Relaxed structures from a DFT study of these cases:
- a Ga vacancy with added H near the interface of amorphous HfO2 on amorphous InGa3Zn2O8
- a Ga vacancy near the interface of amorphous HfO2 on amorphous InGa3Zn2O8

They can include metastable forms and reference structures, such as a clean host or a free molecule. Learned potentials proposed many of the starting structures, and made any amorphous part.

A periodic cell (Ga29HHf40In10O160Zn20, charge -2), relaxed in r2SCAN:
260
Lattice="11 0 0 0 11 0 0 0 25.96" pbc="T T T"
O 6.343 8.441 0.083
O 1.235 1.295 0.242
Ga 1.873 9.268 0.465
Ga 0.835 4.397 0.642
O 4.503 5.816 0.577
O 4.314 10.975 0.635
O 0.622 7.926 0.761
O 3.53 8.443 0.847
In 9.293 2.496 0.934
Zn 4.696 1.911 0.997
O 10.375 5.67 0.963
O 7.795 10.05 1.434
In 9.892 9.823 1.722
O 1.976 5.435 1.753
O 7.151 5.749 1.8
Zn 7.105 7.934 1.841
Zn 7.103 0.785 1.925
O 1.142 10.241 1.87
Ga 1.2 1.274 2.073
O 6.235 2.478 2.063
Ga 4.498 9.721 2.07
O 10.177 0.956 2.152
Ga 0.639 6.693 2.228
O 9.067 7.678 2.205
O 3.154 1.952 2.299
O 0.713 3.226 2.255
In 3.622 6.688 2.34
Ga 8.944 5.606 2.497
O 8.908 3.714 2.56
Zn 6.111 4.291 2.726
Zn 2.783 3.774 2.756
O 5.27 8.016 2.846
O 1.852 7.726 3.116
O 5.681 10.91 3.095
O 4.339 4.893 3.411
O 3.34 10.028 3.484
O 10.664 5.802 3.552
Ga 1.548 9.498 3.625
Zn 3.978 0.881 3.7
O 10.377 9.557 3.839
Ga 0.261 4.087 3.905
O 1.232 0.788 4.038
O 8.147 0.881 4.031
Zn 8.152 2.83 4.09
O 8.247 5.984 4.283
In 10.167 0.652 4.411
In 9.146 7.874 4.402
O 7.216 8.807 4.511
Ga 6.898 10.599 4.458
O 2.001 4.158 4.601
Ga 5.504 7.886 4.712
O 6.587 3.713 4.787
O 10.188 2.91 4.93
O 3.598 6.94 4.959
Ga 3.511 5.109 5.15
O 1.585 9.25 5.495
O 3.999 1.296 5.606
Ga 7.261 5.227 5.608
O 6.074 6.576 5.864
In 1.857 0.955 6.011
O 6.382 0.074 6.104
Zn 5.26 2.796 6.051
Ga 2.912 8.183 6.141
O 4.702 8.894 6.237
O 9.787 7.824 6.357
O 10.71 0.209 6.526
O 4.215 4.4 6.69
Zn 0.043 9.227 6.693
Ga 10.578 3.303 6.75
O 10.865 5.087 6.818
Ga 4.628 10.757 6.764
O 1.224 2.538 7.166
O 8.188 4.992 7.194
O 2.832 10.701 7.338
O 6.471 2.402 7.447
Ga 9.362 6.411 7.483
Zn 5.95 7.61 7.472
O 2.246 7.515 7.718
Ga 7.019 0.619 7.82
O 9.385 2.339 7.753
Zn 1.179 5.833 7.953
O 8.438 10.392 8.107
Ga 9.922 0.592 8.263
O 7.706 7.479 8.386
O 5.381 10.919 8.456
Ga 4.401 4.676 8.582
O 0.471 9.607 8.642
O 4.766 6.694 8.735
In 7.814 3.479 8.758
Zn 1.948 2.41 8.874
O 10.566 6.591 8.861
Ga 2.256 10.162 8.981
O 3.805 2.956 9.12
Zn 5.316 1.804 9.345
O 6.098 4.56 9.426
O 2.593 5.49 9.389
Ga 3.137 7.388 9.434
Ga 8.03 9.066 9.351
O 7.269 1.46 9.575
Ga 0.019 8.117 9.663
O 3.627 9.172 9.702
O 2.043 0.668 9.969
O 9.931 0.697 10.095
In 6.427 6.562 10.169
O 6.485 8.899 10.304
O 1.369 3.038 10.619
O 8.86 3.258 10.637
O 9.424 8.581 10.565
O 1.553 7.867 10.652
Ga 5.039 10.042 10.68
O 4.889 0.868 11.005
Ga 1.972 4.802 11.034
Ga 8.27 1.335 11.111
O 8.157 5.96 11.128
Zn 0.541 0.498 11.154
In 3.25 2.021 11.389
H 10.44 9.426 11.514
O 0.317 5.283 11.592
O 4.983 6.811 11.711
In 10.56 3.308 11.796
O 3.524 4.097 11.765
Ga 8.96 7.334 11.99
O 0.149 9.751 12.132
Zn 7.877 4.22 12.183
O 8.022 10.875 12.291
Ga 1.207 8.08 12.519
O 4.774 9.6 12.466
O 7.463 2.267 12.586
Ga 4.641 5.261 12.572
O 10.708 1.39 12.708
O 2.5 0.866 12.945
O 2.218 6.488 12.974
O 10.528 7.307 13.011
Zn 5.875 8.149 13.043
O 6.223 4.531 13.07
Zn 9.716 10.658 13.226
O 7.755 7.787 13.29
O 1.142 3.604 13.457
O 9.498 4.39 13.545
Zn 3.467 10.246 13.631
Hf 0.364 5.474 13.728
Hf 7.108 0.93 14.015
O 2.013 8.743 14.124
Hf 1.213 1.765 14.223
O 4.238 5.288 14.471
O 5.329 2.107 14.677
Zn 8.391 6.81 14.799
Hf 3.181 7.019 14.773
O 8.595 10.736 14.832
O 4.966 8.014 14.868
Hf 5.76 4.073 14.993
O 0.348 0.029 15.197
O 8.027 2.256 15.347
O 5.864 10.69 15.325
O 10.617 2.429 15.404
O 1.635 5.727 15.356
O 7.353 5.199 15.523
O 10.093 5.905 15.492
O 3.143 10.634 15.527
O 2.593 2.349 15.634
Hf 9.212 3.989 15.703
Hf 9.59 0.874 16.115
Hf 4.453 1.02 16.161
Hf 1.414 9.585 16.157
O 7.774 7.851 16.289
Hf 6.044 8.943 16.453
O 2.592 7.777 16.619
O 10.873 8.143 16.682
O 5.439 4.04 17.006
Hf 0.64 6.274 17.028
O 0.003 4.12 17.058
Hf 1.823 3.115 17.315
O 5.343 7.248 17.534
O 10.054 10.43 17.524
O 5.871 1.262 17.625
O 8.462 4.374 17.579
Hf 6.82 5.733 17.735
Hf 9.063 8.557 17.761
O 9.342 1.876 17.917
O 7.423 9.803 17.883
O 2.075 10.172 17.895
O 3.466 2.001 17.988
O 2.216 4.977 18.02
O 4.845 9.786 17.955
Hf 3.585 8.155 18.443
O 0.921 1.782 18.51
O 8.177 6.908 18.714
Hf 5.293 2.943 18.78
Hf 9.966 3.689 18.85
O 10.691 5.819 18.852
O 1.578 7.594 18.994
Hf 6.369 0.017 19.255
Hf 10.027 0.47 19.255
Hf 2.638 0.525 19.352
O 6.022 4.896 19.361
O 10.071 8.492 19.546
O 3.774 6.591 19.749
O 6.895 2.158 19.8
Hf 1.716 5.704 19.921
O 4.602 0.951 20.018
O 3.171 9.503 20.102
O 0.694 3.924 20.207
O 8.765 4.565 20.186
O 8.332 10.843 20.157
O 0.726 10.856 20.208
O 4.205 3.49 20.42
Hf 9.415 6.517 20.422
O 9.769 2.152 20.484
Hf 0.906 8.822 20.549
O 6.121 9.766 20.965
O 2.328 1.702 21.088
Hf 4.709 5.369 21.181
O 0.351 6.81 21.249
Hf 7.63 3.275 21.319
O 8.046 7.7 21.334
Hf 0.502 2.349 21.495
O 2.587 5.555 21.728
Hf 8.088 9.632 21.842
Hf 4.322 9.047 21.855
O 10.271 9.474 21.932
Hf 4.19 2.043 21.976
O 6.609 4.901 21.95
O 5.303 7.196 22.054
O 2.242 8.415 22.137
O 9.085 5.646 22.434
O 6.196 2.134 22.477
O 4.137 10.969 22.477
O 4.228 4.028 22.896
O 8.591 2.864 23.044
Hf 7.267 6.643 22.959
O 0.375 3.531 23.053
Hf 1.577 6.714 23.088
O 0.433 0.935 23.186
O 8.702 10.741 23.508
O 7.309 8.65 23.576
Hf 10.7 10.129 23.744
O 3.205 1.748 23.936
O 0.265 8.156 23.945
Hf 9.63 4.422 23.975
O 4.345 8.968 23.97
O 3.143 6.433 24.314
Hf 6.997 2.164 24.401
O 0.226 5.751 24.417
O 5.873 5.946 24.45
Hf 3.892 10.874 24.53
O 6.048 0.272 24.589
Hf 1.323 2.224 24.566
Hf 4.089 4.538 24.806
O 8.52 6.318 24.778
O 1.93 10.122 24.819
Hf 7.534 10.008 25.209
O 8.087 3.749 25.348
Hf 4.731 7.481 25.279
O 5.364 3.004 25.356
Hf 10.222 7.243 25.406
O 10.671 3.302 25.537
O 2.296 3.875 25.468
O 9.633 9.37 25.527
O 8.109 1.11 25.817
Zn 7.084 5.33 25.909

A periodic cell (Ga29HHf40In10O160Zn20, charge +2, net moment 2 μB), relaxed in r2SCAN:
260
Lattice="11 0 0 0 11 0 0 0 25.96" pbc="T T T"
O 6.388 8.385 0.018
Ga 0.919 4.817 0.264
O 0.73 1.337 0.365
Ga 1.943 9.357 0.607
O 4.456 0.002 0.69
O 4.642 5.743 0.72
O 0.535 8.177 0.949
O 3.586 8.472 0.938
Zn 4.947 1.902 0.982
O 10.405 5.856 1
In 9.805 2.462 1.083
O 7.86 9.953 1.308
O 1.973 5.622 1.666
O 7.328 5.872 1.706
Zn 7.462 0.842 1.756
Zn 7.2 8.008 1.788
In 9.944 9.802 1.849
Zn 5.873 4.576 2.006
O 1.255 10.43 1.989
Ga 1.57 1.358 2.065
O 3.319 2.093 2.137
O 6.386 2.67 2.239
Ga 4.696 9.854 2.157
O 0.763 3.165 2.256
Ga 0.7 6.872 2.344
O 9.519 0.876 2.448
O 9.112 7.792 2.403
Zn 2.741 3.921 2.533
In 3.675 6.816 2.466
Ga 9.026 5.708 2.571
O 9.14 3.792 2.682
O 5.425 8.153 2.888
O 6.011 0.116 3.004
O 4.38 4.865 3.248
O 1.943 7.956 3.218
O 3.592 10.377 3.549
O 10.753 5.903 3.609
Zn 4.426 1.257 3.67
Zn 7.691 2.987 3.729
Ga 1.788 9.823 3.749
Ga 0.184 4.114 3.766
O 1.336 0.943 4.005
O 10.404 9.712 4.036
O 8.282 6.087 4.355
In 10.239 0.851 4.499
In 9.13 8.022 4.538
O 1.987 4.185 4.582
Ga 6.913 10.803 4.583
O 3.805 6.811 4.761
Ga 5.666 7.909 4.755
O 7.24 9.031 4.802
O 8.166 1.192 4.872
O 4.095 2.602 5.018
Ga 3.714 4.874 5.011
O 10.485 3.007 5.057
O 7.049 3.598 5.475
In 2.153 2.049 5.586
O 1.799 9.386 5.571
Ga 7.515 5.352 5.828
Ga 2.923 8.002 5.845
O 5.907 0.632 5.892
O 6.169 6.595 5.949
O 4.675 8.865 6.186
Zn 5.313 3.073 6.421
O 10.917 0.486 6.524
O 9.855 7.988 6.464
Zn 0.071 9.463 6.454
Ga 7.637 1.674 6.671
Ga 10.567 3.536 6.816
Ga 4.684 10.63 6.839
O 3.068 0.549 6.942
O 4.023 4.608 6.88
O 1.36 3.053 7.239
O 10.942 5.259 7.252
O 2.239 7.129 7.279
Zn 1.878 5.179 7.392
O 8.278 0.045 7.516
O 8.299 5.477 7.53
Zn 5.854 7.626 7.521
O 9.211 2.576 7.607
Ga 9.776 6.64 7.692
O 6.551 2.584 7.897
Ga 9.924 0.764 8.062
Ga 2.115 10.671 8.269
O 0.501 9.808 8.429
O 5.529 10.729 8.476
O 7.259 8.248 8.678
Zn 2.232 2.571 8.841
Ga 4.455 4.838 8.839
O 3.327 9.35 8.796
Ga 7.272 10.071 8.762
O 4.741 6.884 8.918
Ga 3.001 7.429 8.946
In 7.89 4.036 9.093
Zn 5.489 1.587 9.171
O 4.099 2.98 9.276
O 2.63 5.359 9.26
O 10.236 7.355 9.332
O 6.096 4.923 9.622
O 2.274 0.77 9.72
O 10.205 0.918 9.82
Ga 0.431 8.668 9.834
O 7.665 0.022 10.278
In 6.55 7 10.33
O 1.894 7.665 10.374
Ga 4.073 10.064 10.363
O 1.52 3.139 10.602
O 8.351 2.956 10.778
O 8.295 5.668 10.775
O 4.89 0.791 10.909
Zn 0.779 1.291 10.918
Ga 1.933 4.908 10.956
O 5.598 9.13 10.962
Ga 8.876 1.255 11.192
In 3.55 2.423 11.372
In 9.856 6.838 11.351
O 8.314 8.43 11.504
O 0.118 8.807 11.71
Ga 6.426 10.761 11.653
O 3.562 4.476 11.782
O 2.942 9.74 11.801
O 0.648 5.804 11.944
Zn 7.863 4.185 12.228
O 6.056 6.707 12.326
Ga 1.991 8.228 12.274
O 10.496 0.947 12.401
O 8.318 9.364 12.434
O 7.54 0.984 12.63
Ga 4.872 5.364 12.72
O 2.45 1.335 12.755
O 3.426 7.095 12.807
Zn 5.236 8.38 12.946
Zn 10.278 10.087 12.95
O 6.108 3.95 13.053
O 5.478 10.43 13.282
Zn 3.531 10.779 13.302
O 0.852 3.458 13.49
O 9.814 7.063 13.528
O 9.171 4.437 13.707
Hf 0.115 5.189 13.845
H 10.396 7.753 13.888
Hf 0.9 1.626 14.039
O 1.619 8.257 14.218
Hf 6.643 0.753 14.45
O 4.369 5.239 14.587
Zn 8.407 6.473 14.825
Hf 3.284 6.948 14.843
O 0.06 10.589 14.804
O 4.861 1.896 14.936
O 5.035 8.073 14.944
O 10.15 2.066 15.139
Hf 5.73 3.781 15.106
O 2.862 10.481 15.06
O 8.092 10.613 15.134
O 7.432 2.475 15.242
O 1.608 5.654 15.182
O 2.08 1.953 15.73
Hf 9.012 3.709 15.744
O 7.242 5.115 15.66
O 10.055 5.563 15.71
O 5.52 10.536 15.864
Hf 1.384 9.388 16.031
Hf 9.555 0.42 16.078
O 7.961 7.817 16.099
Hf 3.863 0.714 16.337
O 10.953 7.865 16.649
Hf 6.185 8.67 16.56
O 2.71 7.795 16.661
O 10.942 3.736 17.02
Hf 0.618 5.979 16.973
O 5.441 3.861 17.145
Hf 1.743 2.933 17.422
O 10.481 10.179 17.41
O 5.435 6.955 17.456
O 2.502 10.447 17.549
O 5.627 0.895 17.617
O 8.403 4.059 17.666
Hf 9.194 8.312 17.724
O 9.323 1.544 17.79
Hf 6.815 5.432 17.814
O 2.172 4.861 17.944
O 7.693 9.702 17.853
O 3.416 1.956 18.06
O 5.177 9.318 18.311
Hf 3.715 7.889 18.491
O 0.862 1.622 18.627
O 8.232 6.723 18.628
O 10.723 5.625 18.826
Hf 5.27 2.725 18.851
Hf 9.968 3.451 18.863
O 1.683 7.475 19.05
Hf 10.104 0.258 19.18
Hf 6.443 10.771 19.276
Hf 2.672 0.374 19.414
O 6.164 4.58 19.532
O 10.142 8.335 19.537
O 6.933 1.944 19.732
O 3.854 6.27 19.66
Hf 1.759 5.556 19.916
O 4.627 0.827 20.029
O 3.199 9.366 20.072
O 0.811 10.616 20.114
O 8.415 10.687 20.145
O 0.757 3.78 20.199
O 8.874 4.41 20.249
O 9.857 1.936 20.407
Hf 9.466 6.402 20.41
O 4.204 3.358 20.472
Hf 0.98 8.651 20.583
O 6.186 9.723 21.039
O 2.335 1.556 21.149
Hf 7.553 3.199 21.241
Hf 4.755 5.24 21.239
O 0.413 6.666 21.266
O 8.077 7.627 21.277
Hf 0.524 2.247 21.513
O 2.658 5.494 21.739
Hf 8.179 9.564 21.839
Hf 4.388 9 21.888
Hf 4.204 1.956 22.04
O 6.66 4.848 22.031
O 5.309 7.136 21.995
O 10.342 9.369 21.971
O 2.341 8.329 22.162
O 9.166 5.675 22.427
O 6.224 2.092 22.488
O 4.195 10.921 22.535
O 8.704 2.815 22.893
O 4.269 3.943 22.94
Hf 7.299 6.634 22.929
O 0.497 3.464 23.085
Hf 1.69 6.662 23.11
O 0.487 0.904 23.242
O 7.301 8.643 23.519
O 8.759 10.732 23.493
Hf 10.75 10.103 23.761
Hf 9.692 4.376 23.855
O 0.461 8.164 24.025
O 4.375 8.908 24.011
O 3.237 1.701 24.053
Hf 7.181 2.179 24.38
O 3.196 6.338 24.407
O 0.378 5.75 24.539
O 5.889 5.958 24.466
Hf 1.327 2.189 24.644
Hf 4.014 10.845 24.587
O 6.167 0.289 24.656
O 8.614 6.525 24.708
Hf 4.212 4.473 24.822
O 2.04 10.265 24.996
O 8.099 3.908 25.063
Hf 7.596 9.938 25.152
O 5.525 3.002 25.417
Hf 10.29 7.33 25.431
Hf 4.742 7.454 25.357
O 10.727 3.49 25.51
O 2.393 3.822 25.514
O 9.69 9.38 25.486
Zn 7.312 5.497 25.801
O 8.275 1.303 25.901

A periodic cell (Ga29HHf40In10O160Zn20), relaxed in r2SCAN:
260
Lattice="11 0 0 0 11 0 0 0 25.96" pbc="T T T"
O 6.368 8.388 0.026
Ga 0.913 4.838 0.248
O 0.726 1.346 0.382
Ga 1.932 9.366 0.61
O 4.438 0.008 0.704
O 4.628 5.759 0.737
O 0.517 8.191 0.947
O 3.571 8.478 0.946
Zn 4.926 1.906 0.985
O 10.393 5.869 1.002
In 9.806 2.47 1.101
O 7.846 9.953 1.31
O 1.955 5.621 1.667
O 7.311 5.876 1.712
Zn 7.451 0.845 1.757
Zn 7.186 8.01 1.79
In 9.929 9.807 1.847
Zn 5.855 4.574 2
O 1.248 10.434 1.995
Ga 1.562 1.358 2.083
O 3.309 2.093 2.156
Ga 4.683 9.857 2.164
O 6.353 2.665 2.257
O 0.743 3.156 2.28
Ga 0.678 6.871 2.336
O 9.1 7.79 2.402
O 9.511 0.876 2.455
Zn 2.724 3.922 2.534
In 3.66 6.812 2.473
Ga 9.011 5.702 2.572
O 9.103 3.791 2.677
O 5.409 8.152 2.893
O 6.006 0.11 3.005
O 1.926 7.955 3.201
O 4.368 4.855 3.252
O 10.743 5.896 3.608
O 3.584 10.383 3.557
Zn 4.442 1.27 3.688
Zn 7.669 2.981 3.739
Ga 1.783 9.817 3.748
Ga 0.194 4.116 3.791
O 1.328 0.933 4.018
O 10.384 9.711 4.023
O 8.273 6.083 4.353
In 10.228 0.843 4.508
In 9.126 8.018 4.537
O 1.983 4.167 4.578
Ga 6.906 10.791 4.586
O 3.771 6.796 4.758
Ga 5.653 7.901 4.757
O 7.232 9.018 4.797
O 8.153 1.188 4.868
O 4.09 2.602 5.049
Ga 3.71 4.854 5.019
O 10.46 2.999 5.052
O 7.023 3.583 5.484
In 2.155 2.011 5.61
O 1.78 9.361 5.557
Ga 7.505 5.336 5.82
O 5.883 0.622 5.872
O 6.139 6.56 5.925
Ga 2.912 7.991 5.859
O 4.658 8.851 6.172
O 9.87 7.979 6.448
O 10.915 0.477 6.528
Zn 5.281 3.067 6.495
Zn 0.08 9.459 6.482
Ga 7.628 1.667 6.673
Ga 10.572 3.52 6.813
Ga 4.678 10.617 6.845
O 3.049 0.509 6.947
O 3.994 4.614 6.887
O 1.354 3.024 7.245
O 10.97 5.254 7.163
O 2.233 7.143 7.307
Zn 1.894 5.181 7.41
O 8.287 0.027 7.477
O 8.328 5.452 7.495
Zn 5.821 7.579 7.513
O 9.218 2.566 7.611
Ga 9.802 6.616 7.661
O 6.558 2.562 7.911
Ga 9.913 0.756 8.066
Ga 2.127 10.659 8.323
O 0.513 9.781 8.439
O 5.546 10.704 8.445
O 7.28 8.22 8.555
Ga 7.282 10.03 8.729
O 3.348 9.354 8.831
Zn 2.253 2.582 8.85
Ga 4.451 4.827 8.895
O 4.736 6.866 8.925
Ga 3.017 7.436 8.97
In 7.899 4.058 9.097
Zn 5.615 1.533 9.27
O 4.135 2.951 9.252
O 2.619 5.337 9.274
O 10.317 7.25 9.298
O 6.114 4.944 9.607
O 2.232 0.791 9.732
O 10.181 0.881 9.831
Ga 0.433 8.612 9.827
O 7.571 0.146 10.165
In 6.643 7.051 10.344
O 1.916 7.656 10.394
Ga 4.151 10.046 10.395
O 1.506 3.131 10.602
O 8.322 5.603 10.736
O 8.346 2.965 10.77
O 4.888 0.752 10.92
Zn 0.754 1.3 10.938
O 5.66 9.057 10.884
Ga 1.922 4.892 10.983
O 8.374 8.447 11.078
Ga 8.837 1.276 11.166
In 9.793 6.872 11.35
In 3.555 2.364 11.352
O 3.58 4.431 11.744
O 0.126 8.804 11.688
Ga 6.65 10.523 11.681
O 3.022 9.701 11.829
O 0.618 5.801 11.932
Zn 7.861 4.195 12.225
O 6.072 6.664 12.32
Ga 2.013 8.228 12.285
O 8.182 9.294 12.27
O 10.508 0.91 12.417
O 7.608 0.928 12.619
Zn 9.952 10.088 12.596
Ga 4.87 5.331 12.706
O 2.484 1.299 12.777
O 3.415 7.021 12.795
Zn 5.297 8.325 12.993
O 6.117 3.924 13.05
O 5.564 10.348 13.22
Zn 3.618 10.764 13.322
O 0.862 3.45 13.463
O 9.79 7.069 13.514
O 9.164 4.44 13.703
Hf 0.106 5.169 13.825
H 10.34 7.794 13.851
Hf 0.941 1.607 14.063
O 1.666 8.261 14.212
Hf 6.679 0.683 14.45
O 4.348 5.158 14.569
Zn 8.398 6.491 14.824
Hf 3.301 6.893 14.829
O 5.05 7.943 14.946
O 4.905 1.848 14.96
O 0.211 10.714 14.979
O 10.182 2.124 15.135
Hf 5.749 3.744 15.105
O 2.996 10.429 15.095
O 8.212 10.616 15.102
O 7.455 2.455 15.237
O 1.596 5.635 15.174
O 2.139 1.951 15.712
Hf 9.01 3.72 15.748
O 7.237 5.119 15.652
O 10.053 5.577 15.706
O 5.615 10.489 15.776
Hf 1.466 9.401 15.994
Hf 9.626 0.46 16.079
O 7.961 7.829 16.105
Hf 4.04 0.632 16.393
Hf 6.175 8.716 16.533
O 2.721 7.732 16.665
O 10.966 7.899 16.658
O 10.968 3.759 17.029
Hf 0.628 6.006 16.955
O 5.434 3.902 17.142
Hf 1.78 2.928 17.384
O 5.445 7.013 17.53
O 10.354 10.183 17.5
O 2.489 10.433 17.572
O 5.732 1.054 17.724
O 8.411 4.09 17.674
Hf 9.182 8.341 17.722
O 9.352 1.601 17.803
Hf 6.808 5.467 17.81
O 2.181 4.862 17.949
O 7.619 9.661 17.897
O 3.432 1.94 18.069
O 5.074 9.448 18.224
Hf 3.708 7.929 18.477
O 0.882 1.656 18.638
O 8.242 6.73 18.642
Hf 5.282 2.742 18.843
O 10.741 5.64 18.83
Hf 9.987 3.485 18.855
O 1.68 7.499 19.057
Hf 10.092 0.304 19.202
Hf 6.422 10.838 19.232
Hf 2.665 0.399 19.417
O 6.157 4.636 19.534
O 10.138 8.32 19.556
O 3.846 6.31 19.671
O 6.927 1.987 19.826
Hf 1.766 5.576 19.903
O 4.592 0.855 20.102
O 3.195 9.383 20.093
O 0.801 10.636 20.123
O 8.402 10.717 20.14
O 0.755 3.816 20.242
O 8.879 4.434 20.254
O 9.848 1.983 20.431
Hf 9.464 6.422 20.401
O 4.185 3.383 20.477
Hf 0.967 8.669 20.576
O 6.165 9.728 21.021
O 2.315 1.565 21.184
Hf 4.754 5.251 21.216
Hf 7.579 3.228 21.265
O 0.408 6.683 21.28
O 8.069 7.64 21.29
Hf 0.519 2.284 21.525
O 2.656 5.517 21.742
Hf 8.138 9.583 21.818
Hf 4.383 9.018 21.879
Hf 4.209 1.958 22.015
O 6.65 4.867 22.042
O 5.302 7.151 22.008
O 10.312 9.395 21.965
O 2.324 8.353 22.176
O 9.152 5.682 22.448
O 6.223 2.122 22.533
O 4.199 10.929 22.56
O 8.719 2.812 22.926
O 4.259 3.955 22.941
Hf 7.279 6.648 22.929
O 0.5 3.482 23.114
Hf 1.679 6.681 23.094
O 0.461 0.92 23.263
O 7.264 8.664 23.516
O 8.723 10.745 23.491
Hf 10.711 10.121 23.747
Hf 9.688 4.384 23.864
O 0.432 8.183 24.02
O 4.356 8.915 24.023
O 3.228 1.709 24.075
Hf 7.172 2.197 24.396
O 3.174 6.344 24.419
O 0.366 5.77 24.544
O 5.868 5.966 24.476
Hf 4.001 10.854 24.594
O 6.157 0.306 24.691
Hf 1.323 2.19 24.655
O 8.585 6.572 24.724
Hf 4.199 4.481 24.809
O 2.033 10.277 25.006
O 8.085 3.938 25.066
Hf 7.574 9.936 25.147
O 5.515 3.023 25.44
Hf 10.274 7.349 25.428
Hf 4.718 7.461 25.358
O 10.72 3.502 25.527
O 2.385 3.831 25.523
O 9.67 9.4 25.488
Zn 7.294 5.521 25.803
O 8.273 1.329 25.924
